Relaxed structures from a DFT study of an adlayer of CH3O on Al/Rh-terminated RhAl(110)

They can include metastable forms and reference structures, such as a clean host or a free molecule. Learned potentials proposed many of the starting structures, and made any amorphous part.

A slab (Al32C10H30O10Rh32), relaxed in rev-vdW-DF2 with the first 32 atoms held:
114
Lattice="10.3569 0 0 -3.4523 9.7646 0 0 0 25" pbc="T T F"
Rh 0.863 1.221 6
Al 3.452 1.221 6
Rh 6.042 1.221 6
Al 8.631 1.221 6
Al 0 3.662 6
Rh 2.589 3.662 6
Al 5.178 3.662 6
Rh 7.768 3.662 6
Rh -0.863 6.103 6
Al 1.726 6.103 6
Rh 4.315 6.103 6
Al 6.905 6.103 6
Al -1.726 8.544 6
Rh 0.863 8.544 6
Al 3.452 8.544 6
Rh 6.042 8.544 6
Al 0 0 8.114
Rh 2.589 0 8.114
Al 5.178 0 8.114
Rh 7.768 0 8.114
Rh -0.863 2.441 8.114
Al 1.726 2.441 8.114
Rh 4.315 2.441 8.114
Al 6.905 2.441 8.114
Al -1.726 4.882 8.114
Rh 0.863 4.882 8.114
Al 3.452 4.882 8.114
Rh 6.042 4.882 8.114
Rh -2.589 7.324 8.114
Al 0 7.324 8.114
Rh 2.589 7.324 8.114
Al 5.179 7.324 8.114
Rh 0.88 1.212 10.206
Al 3.489 1.191 10.239
Rh 6.045 1.219 10.188
Al 8.61 1.214 10.218
Rh 2.632 3.632 10.224
Al 5.218 3.638 10.24
Al 0.018 3.659 10.189
Rh 7.789 3.662 10.192
Rh -0.853 6.096 10.204
Al 1.735 6.09 10.189
Rh 4.325 6.094 10.204
Al 6.907 6.083 10.185
Al -1.706 8.547 10.184
Rh 0.87 8.525 10.19
Rh 6.042 8.543 10.202
Al 3.451 8.568 10.217
Rh -0.765 2.38 12.117
Rh 0.935 4.834 12.137
Rh -2.494 7.257 12.101
Rh 2.679 7.256 12.118
Rh 4.454 2.343 12.246
Rh 6.145 4.818 12.188
Rh -0.754 9.68 12.191
Rh 4.395 9.707 12.18
Al 1.804 2.39 12.511
Al 3.534 4.84 12.526
Al 5.232 7.306 12.51
Al -3.421 9.718 12.485
Al -1.699 4.815 12.554
Al 0.084 7.318 12.567
Al 4.779 0.226 13.71
Al 6.537 2.723 13.703
O 1.097 0.997 13.767
O 8.41 3.275 13.793
O 2.882 3.457 13.765
O -0.561 5.9 13.837
O 4.659 5.95 13.811
O 6.514 8.231 13.771
O 1.441 8.057 13.861
O 6.668 0.774 14.053
H 1.996 6.301 14.807
H -2.067 8.101 14.835
H -0.182 3.478 14.855
H 7.26 6.64 14.876
C 7.258 7.735 14.903
C 9.176 3.042 14.991
C 2.057 7.385 14.978
H 3.106 7.674 15.021
H 9.281 1.967 15.132
H 4.652 9.405 15.065
C 1.055 0.875 15.204
C 3.093 3.336 15.192
C 4.815 6.019 15.248
C 7.28 0.331 15.3
C -0.58 5.963 15.276
O 4.266 0.501 15.391
O 6.299 3.321 15.359
H 4.078 3.733 15.43
H 1.914 0.292 15.542
H 0.122 0.378 15.502
H 3.097 2.28 15.468
H 5.014 7.056 15.544
H 5.637 5.36 15.553
H -0.475 7.006 15.602
H 1.085 1.864 15.671
H 2.301 3.893 15.726
H 0.244 5.377 15.709
H -1.531 5.568 15.659
H 3.89 5.7 15.743
H 7.661 1.189 15.86
H 8.664 3.486 15.856
H 1.559 7.647 15.921
H 6.806 8.079 15.851
H 3.078 9.601 15.925
H -0.128 8.869 16.634
C 3.968 0.011 16.653
C 6.045 2.984 16.685
H 5.429 2.074 16.779
H 5.508 3.806 17.206
H 1.424 9.51 17.236
H 3.424 0.77 17.255
H 6.985 2.818 17.256

A slab (Al32C10H30O10Rh32), relaxed in rev-vdW-DF2 with the first 32 atoms held:
114
Lattice="10.3569 0 0 -3.4523 9.7646 0 0 0 25" pbc="T T F"
Rh 0.863 1.221 6
Al 3.452 1.221 6
Rh 6.042 1.221 6
Al 8.631 1.221 6
Al 0 3.662 6
Rh 2.589 3.662 6
Al 5.178 3.662 6
Rh 7.768 3.662 6
Rh -0.863 6.103 6
Al 1.726 6.103 6
Rh 4.315 6.103 6
Al 6.905 6.103 6
Al -1.726 8.544 6
Rh 0.863 8.544 6
Al 3.452 8.544 6
Rh 6.042 8.544 6
Al 0 0 8.114
Rh 2.589 0 8.114
Al 5.178 0 8.114
Rh 7.768 0 8.114
Rh -0.863 2.441 8.114
Al 1.726 2.441 8.114
Rh 4.315 2.441 8.114
Al 6.905 2.441 8.114
Al -1.726 4.882 8.114
Rh 0.863 4.882 8.114
Al 3.452 4.882 8.114
Rh 6.042 4.882 8.114
Rh -2.589 7.324 8.114
Al 0 7.324 8.114
Rh 2.589 7.324 8.114
Al 5.179 7.324 8.114
Rh 0.864 1.214 10.243
Al 3.474 1.203 10.231
Rh 6.054 1.226 10.165
Rh 2.594 3.647 10.219
Al -0.025 3.659 10.212
Al 5.191 3.67 10.189
Rh 7.772 3.651 10.164
Rh -0.848 6.095 10.194
Al 1.743 6.108 10.221
Rh 4.333 6.096 10.231
Al 6.932 6.085 10.222
Al -1.72 8.54 10.207
Rh 6.045 8.548 10.216
Rh 0.866 8.554 10.174
Al 3.434 8.552 10.174
Al 8.636 1.208 10.262
Rh 0.844 4.879 12.14
Rh -0.856 2.488 12.218
Rh 4.318 2.483 12.154
Rh 6.212 4.793 12.195
Rh -2.52 7.253 12.165
Rh 2.617 7.357 12.156
Rh 4.274 9.637 12.174
Rh -0.714 9.695 12.221
Al 6.926 2.365 12.388
Al 0.023 7.306 12.418
Al 10.318 0.046 12.505
Al 1.75 2.401 12.494
Al 3.456 4.899 12.483
Al 5.266 7.226 12.517
Al 4.696 0.216 13.724
O 1.208 1.01 13.744
O 2.287 3.843 13.75
O 6.39 8.368 13.74
Al 8.313 5.141 13.782
O 4.468 5.92 13.789
O 2.793 9.02 13.831
O 5.729 1.848 13.899
O -0.457 6.261 13.986
O 9.069 3.514 14.2
H 5.92 3.661 14.885
C 1.747 4.226 15.038
H 8.738 1.68 15.103
C 5.482 2.668 15.055
H 0.68 3.981 15.058
H 4.345 8.462 15.057
C 3.382 8.967 15.129
C 1.505 1.1 15.155
H 4.398 2.756 15.215
H 1.879 5.303 15.165
C 4.473 5.744 15.227
H 0.932 7.191 15.23
C 6.672 8.349 15.16
H 2.377 1.749 15.284
O 7.518 5.514 15.325
C -0.08 6.763 15.286
H -2.618 8.163 15.315
O 4.114 0.032 15.358
C 8.794 2.75 15.363
H 1.775 0.12 15.547
H 7.002 0.22 15.524
H 4.057 4.766 15.474
H 5.509 5.781 15.572
H 6.117 7.544 15.642
H -0.763 7.566 15.593
H 6.381 9.315 15.596
H 0.64 1.513 15.685
H 3.857 6.518 15.701
H 7.848 3.05 15.831
H 2.277 3.7 15.848
H 2.731 8.422 15.832
H 5.933 2.201 15.946
H -0.105 5.956 16.029
H -0.768 2.886 16.123
C 4.159 0.188 16.73
C 7.704 5.483 16.704
H -1.743 4.938 17.021
H 5.181 0.388 17.116
H 3.518 1.027 17.078
H 7.779 6.508 17.128
H 6.845 4.989 17.21
H 0.342 9.039 17.246

A slab (Al32C10H30O10Rh32), relaxed in rev-vdW-DF2 with the first 32 atoms held:
114
Lattice="10.3569 0 0 -3.4523 9.7646 0 0 0 25" pbc="T T F"
Rh 0.863 1.221 6
Al 3.452 1.221 6
Rh 6.042 1.221 6
Al 8.631 1.221 6
Al 0 3.662 6
Rh 2.589 3.662 6
Al 5.178 3.662 6
Rh 7.768 3.662 6
Rh -0.863 6.103 6
Al 1.726 6.103 6
Rh 4.315 6.103 6
Al 6.905 6.103 6
Al -1.726 8.544 6
Rh 0.863 8.544 6
Al 3.452 8.544 6
Rh 6.042 8.544 6
Al 0 0 8.114
Rh 2.589 0 8.114
Al 5.178 0 8.114
Rh 7.768 0 8.114
Rh -0.863 2.441 8.114
Al 1.726 2.441 8.114
Rh 4.315 2.441 8.114
Al 6.905 2.441 8.114
Al -1.726 4.882 8.114
Rh 0.863 4.882 8.114
Al 3.452 4.882 8.114
Rh 6.042 4.882 8.114
Rh -2.589 7.324 8.114
Al 0 7.324 8.114
Rh 2.589 7.324 8.114
Al 5.179 7.324 8.114
Rh 0.848 1.224 10.227
Al 3.469 1.199 10.193
Rh 6.044 1.23 10.173
Al 8.615 1.229 10.219
Rh 2.598 3.64 10.204
Al 0.01 3.661 10.249
Al 5.165 3.669 10.246
Rh -0.855 6.072 10.192
Al 1.724 6.089 10.218
Rh 4.322 6.089 10.157
Al 6.907 6.093 10.181
Al -1.682 8.545 10.188
Rh 0.9 8.522 10.193
Al 3.433 8.527 10.228
Rh 6.036 8.57 10.194
Rh 7.777 3.663 10.252
Rh 7.622 0.025 12.149
Rh -2.503 7.343 12.101
Rh 4.417 2.295 12.176
Rh 9.45 2.452 12.216
Rh 1.027 4.818 12.186
Rh 5.981 4.982 12.193
Rh 2.718 7.144 12.189
Rh -0.75 9.685 12.169
Al 5.179 7.342 12.33
Al 1.76 2.409 12.439
Al 6.927 9.677 12.447
Al 6.834 2.478 12.481
Al -1.589 5.006 12.575
Al 3.589 4.834 13.169
Al 1.689 9.699 13.164
O 0.676 1.255 13.634
Al -0.493 7.605 13.67
O 5.785 8.618 13.661
O 2.932 3.069 13.794
O 1.378 7.877 13.843
O 7.833 2.086 13.936
O 7.463 4.743 13.855
O -0.271 5.699 13.895
O 5.512 0.557 14.789
O 4.044 5.359 14.818
H 7.528 6.593 14.823
H 3.126 1.414 15.03
C 7.221 5.549 15.004
C 0.44 1.304 15.062
C 3.268 2.499 15.077
H -0.602 4.039 15.084
C -0.017 4.966 15.11
H 2.076 6.389 15.087
C 1.934 7.466 15.116
C 5.505 8.465 15.076
H 1.049 4.704 15.169
H 6.15 5.524 15.229
H 5.017 7.493 15.221
H 2.906 7.948 15.248
O -1.062 8.208 15.231
H 9.742 1.102 15.252
C 7.588 2.382 15.299
H 4.319 2.717 15.282
H 0.684 2.305 15.434
H 6.614 2.875 15.44
H 4.832 9.272 15.4
H 1.078 0.55 15.543
H 6.445 8.498 15.642
H 8.367 3.044 15.709
H 7.588 1.45 15.886
H 2.631 2.938 15.859
H 7.783 5.152 15.869
H 1.258 7.755 15.927
H -0.301 5.564 15.987
C 5.214 0.455 16.147
C 3.903 5.264 16.203
H 4.213 0.027 16.34
H 2.882 4.979 16.527
H 5.246 1.45 16.633
H 4.6 4.522 16.642
C -1.276 7.984 16.59
H 4.125 6.239 16.686
H 2.499 9.59 16.686
H -2.133 7.306 16.776
H -0.396 7.538 17.102
H -1.495 8.936 17.113

A slab (Al32C12H36O12Rh32), relaxed in rev-vdW-DF2 with the first 32 atoms held:
124
Lattice="10.3569 0 0 -3.4523 9.7646 0 0 0 25" pbc="T T F"
Rh 0.863 1.221 6
Al 3.452 1.221 6
Rh 6.042 1.221 6
Al 8.631 1.221 6
Al 0 3.662 6
Rh 2.589 3.662 6
Al 5.178 3.662 6
Rh 7.768 3.662 6
Rh -0.863 6.103 6
Al 1.726 6.103 6
Rh 4.315 6.103 6
Al 6.905 6.103 6
Al -1.726 8.544 6
Rh 0.863 8.544 6
Al 3.452 8.544 6
Rh 6.042 8.544 6
Al 0 0 8.114
Rh 2.589 0 8.114
Al 5.178 0 8.114
Rh 7.768 0 8.114
Rh -0.863 2.441 8.114
Al 1.726 2.441 8.114
Rh 4.315 2.441 8.114
Al 6.905 2.441 8.114
Al -1.726 4.882 8.114
Rh 0.863 4.882 8.114
Al 3.452 4.882 8.114
Rh 6.042 4.882 8.114
Rh -2.589 7.324 8.114
Al 0 7.324 8.114
Rh 2.589 7.324 8.114
Al 5.179 7.324 8.114
Rh 0.868 1.226 10.154
Al 3.458 1.223 10.231
Rh 6.024 1.208 10.195
Al 8.613 1.204 10.188
Al 0.002 3.674 10.228
Rh 2.609 3.668 10.17
Rh 7.752 3.665 10.21
Rh -0.88 6.09 10.195
Al 1.709 6.086 10.188
Rh 4.321 6.108 10.154
Al 6.91 6.106 10.231
Rh 0.848 8.547 10.21
Al 3.454 8.556 10.228
Rh 6.061 8.55 10.17
Al 5.189 3.664 10.271
Al -1.715 8.546 10.271
Rh 9.512 2.357 12.073
Rh 2.607 7.239 12.073
Rh 7.807 0.033 12.166
Rh 0.902 4.916 12.166
Rh 6.036 4.863 12.246
Rh -0.869 9.745 12.246
Al 1.704 2.427 12.335
Rh 4.221 2.591 12.258
Al 5.156 7.309 12.336
Rh 7.673 7.473 12.258
Al 5.202 0.114 12.472
Al -1.702 4.996 12.471
O 8.483 3.438 13.694
O 1.579 8.32 13.694
O 1.252 1.282 13.887
O 5.702 1.374 13.943
Al 6.61 3.072 13.899
Al 3.725 4.502 13.858
O 4.704 6.164 13.888
O -1.203 6.256 13.942
Al -0.295 7.955 13.9
Al -3.18 9.384 13.858
O 8.922 0.208 14.093
O 2.017 5.09 14.092
H 0.001 3.802 14.442
H 3.453 8.685 14.442
C -0.908 3.285 14.762
C 2.545 8.168 14.762
H -0.693 2.228 14.872
H 2.759 7.111 14.872
H 4.263 0.389 15.097
H 2.469 2.456 15.119
H 7.715 5.271 15.096
H 5.921 7.338 15.119
C 5.012 1.174 15.222
C 1.786 1.604 15.206
C -1.892 6.056 15.222
C 5.239 6.486 15.206
C 8.42 0.362 15.418
H 7.501 0.952 15.386
C 1.515 5.245 15.418
H 0.596 5.834 15.385
H 4.54 2.114 15.505
O 3.939 3.993 15.521
H -2.365 6.996 15.505
O -2.964 8.875 15.52
H 2.316 0.73 15.599
O 6.722 3.349 15.62
H 5.769 5.612 15.599
O -0.182 8.231 15.62
H -1.294 3.702 15.694
H 2.158 8.584 15.694
H 0.961 1.853 15.89
H 1.313 4.275 15.899
H 4.413 6.735 15.89
H 4.765 9.157 15.899
H 5.734 0.872 15.992
H -1.171 5.754 15.992
H 9.142 0.885 16.06
H 2.237 5.769 16.059
C 7.027 3.104 16.95
C 3.981 4.028 16.904
C -2.923 8.909 16.904
C 0.122 7.986 16.95
H 8.004 2.595 17.08
H 1.101 7.48 17.081
H 4.123 3.012 17.325
H 3.044 4.423 17.347
H 4.811 4.653 17.285
H -2.777 7.894 17.324
H 6.496 9.3 17.346
H -2.095 9.538 17.284
H 6.268 2.468 17.447
H -0.634 7.348 17.448
H 7.079 4.052 17.522
H 0.171 8.935 17.522

A slab (Al32C12H36O12Rh32), relaxed in rev-vdW-DF2 with the first 32 atoms held:
124
Lattice="10.3569 0 0 -3.4523 9.7646 0 0 0 25" pbc="T T F"
Rh 0.863 1.221 6
Al 3.452 1.221 6
Rh 6.042 1.221 6
Al 8.631 1.221 6
Al 0 3.662 6
Rh 2.589 3.662 6
Al 5.178 3.662 6
Rh 7.768 3.662 6
Rh -0.863 6.103 6
Al 1.726 6.103 6
Rh 4.315 6.103 6
Al 6.905 6.103 6
Al -1.726 8.544 6
Rh 0.863 8.544 6
Al 3.452 8.544 6
Rh 6.042 8.544 6
Al 0 0 8.114
Rh 2.589 0 8.114
Al 5.178 0 8.114
Rh 7.768 0 8.114
Rh -0.863 2.441 8.114
Al 1.726 2.441 8.114
Rh 4.315 2.441 8.114
Al 6.905 2.441 8.114
Al -1.726 4.882 8.114
Rh 0.863 4.882 8.114
Al 3.452 4.882 8.114
Rh 6.042 4.882 8.114
Rh -2.589 7.324 8.114
Al 0 7.324 8.114
Rh 2.589 7.324 8.114
Al 5.179 7.324 8.114
Rh 0.851 1.228 10.193
Al 3.465 1.228 10.203
Rh 6.029 1.232 10.19
Al 8.594 1.256 10.218
Al 5.176 3.648 10.205
Al -0.044 3.687 10.227
Rh 2.574 3.673 10.201
Rh 7.758 3.67 10.182
Rh -0.876 6.114 10.19
Al 1.689 6.138 10.218
Rh 4.303 6.11 10.193
Al 6.917 6.11 10.203
Al -1.728 8.53 10.205
Rh 0.854 8.553 10.182
Al 3.409 8.569 10.227
Rh 6.027 8.556 10.201
Rh 2.548 0.029 12.096
Rh 4.296 2.453 12.145
Rh 6 4.911 12.096
Rh 7.748 7.335 12.145
Rh 7.667 0.085 12.2
Rh 9.417 2.489 12.211
Rh 0.762 4.968 12.2
Rh 2.512 7.371 12.211
Al 10.319 0.025 12.416
Al 1.678 2.453 12.402
Al 3.414 4.907 12.416
Al 5.13 7.336 12.402
O 0.65 1.315 13.728
Al 7.306 2.129 13.717
O 2.484 3.709 13.651
Al -1.255 4.599 13.708
O 4.103 6.198 13.728
Al 0.401 7.011 13.717
O 5.936 8.591 13.652
Al 2.197 9.481 13.708
O 7.22 4.071 13.771
O 0.315 8.953 13.77
O 5.416 1.645 14.006
O -1.489 6.527 14.007
H 2.93 0.846 14.664
H 5.396 4.262 14.7
H 6.383 5.729 14.664
H -1.509 9.145 14.699
C 6.407 4.65 14.814
C -0.498 9.532 14.814
H 0.926 3.512 14.974
C 1.917 3.951 14.962
H 4.378 8.395 14.974
C 5.369 8.833 14.963
H 8.703 0.14 15.126
H 3.898 2.514 15.121
H 1.798 5.023 15.125
H 7.349 7.395 15.122
C 0.495 1.277 15.172
C 3.947 6.159 15.171
C 4.854 2.02 15.301
C -2.051 6.902 15.302
H -0.403 1.844 15.44
O 7.686 1.839 15.416
O -1.023 4.155 15.399
O 0.782 6.722 15.417
H 3.049 6.727 15.439
O 2.429 9.037 15.398
H 0.394 0.241 15.504
H 3.846 5.123 15.503
H 1.376 1.697 15.664
H 4.829 6.579 15.664
H 5.523 2.692 15.83
H 2.543 3.507 15.755
H 6.815 4.41 15.805
H -1.383 7.576 15.83
H 5.995 8.389 15.755
H -0.091 9.292 15.805
H 4.725 1.128 15.919
H 8.178 6.011 15.921
C -0.455 4.213 16.662
H 0.513 4.73 16.677
C 2.997 9.097 16.662
H 3.964 9.614 16.677
C 7.659 2.176 16.765
C 0.754 7.058 16.765
H 7.762 3.257 16.938
H 0.857 8.139 16.938
H -0.293 3.202 17.082
H 3.159 8.085 17.082
H 8.489 1.685 17.314
H 6.725 1.853 17.262
H 1.584 6.567 17.314
H -0.179 6.734 17.262
H -1.112 4.748 17.38
H 2.339 9.632 17.379

A slab (Al32C12H36O12Rh32), relaxed in rev-vdW-DF2 with the first 32 atoms held:
124
Lattice="10.3569 0 0 -3.4523 9.7646 0 0 0 25" pbc="T T F"
Rh 0.863 1.221 6
Al 3.452 1.221 6
Rh 6.042 1.221 6
Al 8.631 1.221 6
Al 0 3.662 6
Rh 2.589 3.662 6
Al 5.178 3.662 6
Rh 7.768 3.662 6
Rh -0.863 6.103 6
Al 1.726 6.103 6
Rh 4.315 6.103 6
Al 6.905 6.103 6
Al -1.726 8.544 6
Rh 0.863 8.544 6
Al 3.452 8.544 6
Rh 6.042 8.544 6
Al 0 0 8.114
Rh 2.589 0 8.114
Al 5.178 0 8.114
Rh 7.768 0 8.114
Rh -0.863 2.441 8.114
Al 1.726 2.441 8.114
Rh 4.315 2.441 8.114
Al 6.905 2.441 8.114
Al -1.726 4.882 8.114
Rh 0.863 4.882 8.114
Al 3.452 4.882 8.114
Rh 6.042 4.882 8.114
Rh -2.589 7.324 8.114
Al 0 7.324 8.114
Rh 2.589 7.324 8.114
Al 5.179 7.324 8.114
Rh 4.316 6.084 10.137
Rh 6.041 8.563 10.137
Rh 0.866 1.234 10.199
Al 3.486 1.221 10.212
Rh 6.065 1.226 10.219
Al 8.63 1.183 10.235
Rh 2.586 3.648 10.199
Al -0.034 3.661 10.212
Al 5.18 3.699 10.235
Rh 7.744 3.657 10.219
Rh -0.881 6.111 10.204
Al 1.708 6.056 10.223
Al 6.922 6.092 10.248
Rh 0.881 8.536 10.204
Al -1.708 8.591 10.223
Al 3.435 8.555 10.248
Rh 2.699 7.108 12.146
Rh 7.658 7.539 12.146
Rh 2.798 0.032 12.198
Rh -0.802 2.324 12.161
Rh 4.254 2.558 12.16
Rh 0.655 4.85 12.198
Rh 5.936 5.011 12.255
Al 5.179 7.324 12.263
Rh 4.421 9.636 12.255
Al 1.726 2.441 12.437
Al 6.905 2.441 12.435
Al 0 7.323 12.391
Al 3.569 4.954 13.225
Al 6.788 9.693 13.226
O 1.386 1.04 13.738
O 5.575 1.898 13.75
O 8.234 2.984 13.75
O 2.066 3.842 13.738
O -1.261 6.783 13.719
O 1.261 7.864 13.719
Al 5.011 0.012 13.829
Al -1.559 4.87 13.829
O 7.029 5.153 14.151
O 3.327 9.494 14.151
H 0.699 6.205 14.812
H -0.699 8.442 14.811
H 7.975 1.272 14.864
H 5.833 3.61 14.864
O 3.925 5.408 14.909
C 1.373 7.057 14.919
C -1.373 7.589 14.919
O 6.431 9.239 14.909
C 8.402 2.266 14.997
C 5.407 2.617 14.997
H 2.403 6.725 14.998
H -2.404 7.921 14.998
C 1.779 1.05 15.128
C 1.672 3.832 15.128
H 2.708 1.608 15.212
H 9.469 2.185 15.229
H 4.339 2.697 15.228
H 0.744 3.274 15.212
H 6.002 6.642 15.182
H 4.354 8.004 15.182
O 4.342 0.088 15.443
O -0.89 4.794 15.443
C 6.638 5.766 15.371
C 3.719 8.88 15.371
H 1.969 0.041 15.467
H 1.483 4.841 15.466
H 0.986 1.487 15.739
H 2.466 3.395 15.739
H 5.91 2.067 15.802
H 7.899 2.815 15.802
H -1.075 6.998 15.79
H 1.075 7.649 15.79
H 7.518 6.067 15.945
H 2.838 8.58 15.945
H 6.088 5.051 15.996
H 4.269 9.595 15.996
C 3.836 5.438 16.295
C 6.52 9.208 16.295
H 2.812 5.649 16.661
H 4.483 6.23 16.719
H 5.873 8.416 16.718
H -2.813 8.997 16.661
C 4.337 0.293 16.806
H 9.661 0.401 16.762
H 4.148 4.48 16.761
C -0.885 4.589 16.806
H 3.652 1.119 17.103
H -0.2 3.763 17.103
H 5.337 0.548 17.215
H 8.472 4.335 17.215
H -0.537 5.495 17.35
H 0.537 9.152 17.35

A slab (Al32C12H36O12Rh32), relaxed in rev-vdW-DF2 with the first 32 atoms held:
124
Lattice="10.3569 0 0 -3.4523 9.7646 0 0 0 25" pbc="T T F"
Rh 0.863 1.221 6
Al 3.452 1.221 6
Rh 6.042 1.221 6
Al 8.631 1.221 6
Al 0 3.662 6
Rh 2.589 3.662 6
Al 5.178 3.662 6
Rh 7.768 3.662 6
Rh -0.863 6.103 6
Al 1.726 6.103 6
Rh 4.315 6.103 6
Al 6.905 6.103 6
Al -1.726 8.544 6
Rh 0.863 8.544 6
Al 3.452 8.544 6
Rh 6.042 8.544 6
Al 0 0 8.114
Rh 2.589 0 8.114
Al 5.178 0 8.114
Rh 7.768 0 8.114
Rh -0.863 2.441 8.114
Al 1.726 2.441 8.114
Rh 4.315 2.441 8.114
Al 6.905 2.441 8.114
Al -1.726 4.882 8.114
Rh 0.863 4.882 8.114
Al 3.452 4.882 8.114
Rh 6.042 4.882 8.114
Rh -2.589 7.324 8.114
Al 0 7.324 8.114
Rh 2.589 7.324 8.114
Al 5.179 7.324 8.114
Rh 0.852 1.239 10.184
Al 3.438 1.221 10.204
Rh 6.045 1.222 10.201
Al 8.642 1.214 10.209
Al -0.002 3.67 10.224
Rh 2.577 3.654 10.19
Al 5.139 3.707 10.224
Rh 7.733 3.679 10.213
Rh -0.875 6.11 10.2
Al 1.759 6.076 10.221
Rh 4.326 6.112 10.176
Al 6.874 6.132 10.229
Rh 0.87 8.52 10.212
Al 3.467 8.526 10.221
Al -1.754 8.576 10.225
Rh 6.038 8.559 10.176
Rh 7.76 0.002 12.14
Rh 4.191 2.511 12.114
Rh 9.416 2.482 12.145
Rh 2.76 7.202 12.149
Rh 2.473 0.083 12.181
Rh 0.968 4.8 12.16
Rh 5.884 5.091 12.218
Rh 7.685 7.425 12.18
Al 1.73 9.708 12.34
Al 6.824 2.478 12.401
Al 8.532 4.883 12.399
Al -0.04 7.324 12.361
Al 1.747 2.488 12.9
O 5.718 1.322 13.595
O -0.836 6.041 13.563
O 0.884 8.466 13.594
O 7.359 3.805 13.702
Al -3.024 9.487 13.686
O 0.189 1.651 13.895
O 5.464 8.883 13.93
Al 5.278 6.846 13.977
H 8.063 0.844 14.721
O 2.495 3.139 14.689
H 4.161 0.901 14.866
C 5.1 1.458 14.888
H 8.925 2.484 14.872
C -0.372 2.332 15.048
C -1.184 6.219 14.968
C 1.073 8.259 15.008
C 4.739 9.557 14.991
H 4.891 2.509 15.095
C 7.099 3.736 15.127
H 8.118 5.978 15.065
O 3.63 6.347 15.145
H 3.745 9.108 15.075
H 0.112 3.311 15.168
H 1.144 7.186 15.214
H -1.1 7.277 15.219
H 2.005 8.743 15.306
O -2.267 9.233 15.258
H 2.017 1.241 15.407
H 7.069 2.688 15.445
H 6.137 4.204 15.355
O 6.284 6.806 15.434
Al 2.927 4.689 15.581
H -0.515 5.598 15.574
H 0.236 8.708 15.564
H 5.757 1.052 15.678
H 7.896 4.235 15.684
C 2.363 2.198 15.804
H 5.279 9.47 15.946
H -0.229 1.723 15.952
H 3.321 2.066 16.309
O 1.413 5.068 16.366
H 1.648 2.591 16.541
C 3.589 6.976 16.471
H 4.351 7.75 16.532
C -2.381 9.127 16.639
O 4.189 4.108 16.652
C 6.457 6.361 16.747
H 2.597 7.399 16.663
H 7.524 6.135 16.949
H 5.874 5.456 16.97
H -1.894 8.208 17.016
H 6.928 9.099 16.992
H 1.564 0.217 17.151
H 3.812 6.241 17.255
H 6.169 7.136 17.484
C 1.021 5.171 17.705
H -0.014 5.561 17.768
C 4.272 3.718 17.99
H 5.265 3.272 18.194
H 1.034 4.19 18.222
H 3.509 2.963 18.268
H 1.664 5.86 18.29
H 4.151 4.574 18.687

A slab (Al32C13H39O13Rh32), relaxed in rev-vdW-DF2 with the first 32 atoms held:
129
Lattice="10.3569 0 0 -3.4523 9.7646 0 0 0 25" pbc="T T F"
Rh 0.863 1.221 6
Al 3.452 1.221 6
Rh 6.042 1.221 6
Al 8.631 1.221 6
Al 0 3.662 6
Rh 2.589 3.662 6
Al 5.178 3.662 6
Rh 7.768 3.662 6
Rh -0.863 6.103 6
Al 1.726 6.103 6
Rh 4.315 6.103 6
Al 6.905 6.103 6
Al -1.726 8.544 6
Rh 0.863 8.544 6
Al 3.452 8.544 6
Rh 6.042 8.544 6
Al 0 0 8.114
Rh 2.589 0 8.114
Al 5.178 0 8.114
Rh 7.768 0 8.114
Rh -0.863 2.441 8.114
Al 1.726 2.441 8.114
Rh 4.315 2.441 8.114
Al 6.905 2.441 8.114
Al -1.726 4.882 8.114
Rh 0.863 4.882 8.114
Al 3.452 4.882 8.114
Rh 6.042 4.882 8.114
Rh -2.589 7.324 8.114
Al 0 7.324 8.114
Rh 2.589 7.324 8.114
Al 5.179 7.324 8.114
Rh 4.31 6.093 10.126
Al 8.621 1.147 10.239
Rh 0.863 1.245 10.175
Al 3.48 1.223 10.16
Rh 6.07 1.193 10.221
Al -0.045 3.69 10.169
Rh 2.581 3.668 10.169
Al 5.175 3.718 10.233
Rh 7.715 3.674 10.227
Rh -0.91 6.146 10.23
Al 1.715 6.074 10.236
Rh 0.93 8.495 10.186
Rh 6.05 8.553 10.151
Al 6.895 6.128 10.293
Al 3.468 8.509 10.302
Al -1.714 8.592 10.277
Rh 9.466 2.418 12.093
Rh 4.237 2.539 12.109
Al 1.691 2.525 12.237
Rh 0.602 4.891 12.171
Rh 2.845 6.961 12.226
Rh 7.566 7.602 12.236
Rh -0.44 9.714 12.166
Rh 5.75 5.135 12.263
Rh 4.533 9.544 12.296
Al 6.851 2.406 12.38
Al 0.038 7.3 12.565
Al 6.764 9.726 13.327
Al 3.517 4.784 13.413
Al 5.16 7.323 13.429
O 1.08 1.346 13.547
O 5.552 1.73 13.652
O 8.125 3.036 13.66
O 1.91 3.813 13.673
Al -1.486 4.977 13.74
O -1.255 6.91 13.897
O 1.401 7.684 13.857
H -1.007 9.549 13.935
Al 1.653 9.571 13.862
O 7.085 5.269 13.983
H 3.056 1.547 14.145
C 2.221 0.85 14.265
O 3.395 9.37 14.25
H 8.164 1.2 14.566
H 5.561 3.523 14.635
C 8.454 2.219 14.798
C 5.356 2.487 14.867
H 9.526 2.259 14.974
H 0.59 3.019 15.035
C 1.554 3.507 15.039
H 0.987 6.041 15.041
C 1.569 6.967 15.11
O 6.669 9.548 15.099
H 4.323 2.386 15.201
O 3.79 4.844 15.155
O 5.174 7.239 15.151
C -1.409 7.513 15.213
H 2.029 0.716 15.329
O -0.838 4.704 15.341
H 2.633 6.752 15.251
H -2.446 7.846 15.325
H -0.721 8.357 15.309
O 4.334 0.016 15.439
C 6.802 5.112 15.374
H 2.314 2.854 15.47
H 5.731 5.189 15.502
H 1.497 4.419 15.622
C 3.667 9.466 15.65
H 6.013 2.122 15.662
H 7.946 2.583 15.699
H 7.162 4.152 15.762
H 4.741 9.424 15.789
H 7.303 5.901 15.941
H 1.182 7.579 15.93
H -1.147 6.772 15.972
H 6.729 0.627 16.093
H 0.524 1.382 16.245
H 3.193 8.633 16.178
C 0.067 0.376 16.32
C 3.722 4.612 16.52
C 5.253 7.307 16.531
C -0.753 4.505 16.701
C 4.244 0.196 16.807
H 3.433 3.573 16.781
H 9.517 0.508 16.945
H 5.722 8.236 16.881
H -2.685 9.508 16.906
H -0.427 3.474 16.959
H 4.692 4.785 17.018
H 2.984 5.278 17.015
H 5.848 6.489 16.967
H 4.256 7.243 17.004
H 4.532 1.22 17.127
H 3.203 0.033 17.161
H 8.637 4.672 17.22
H -0.016 5.194 17.17
H 1.434 9.255 17.375
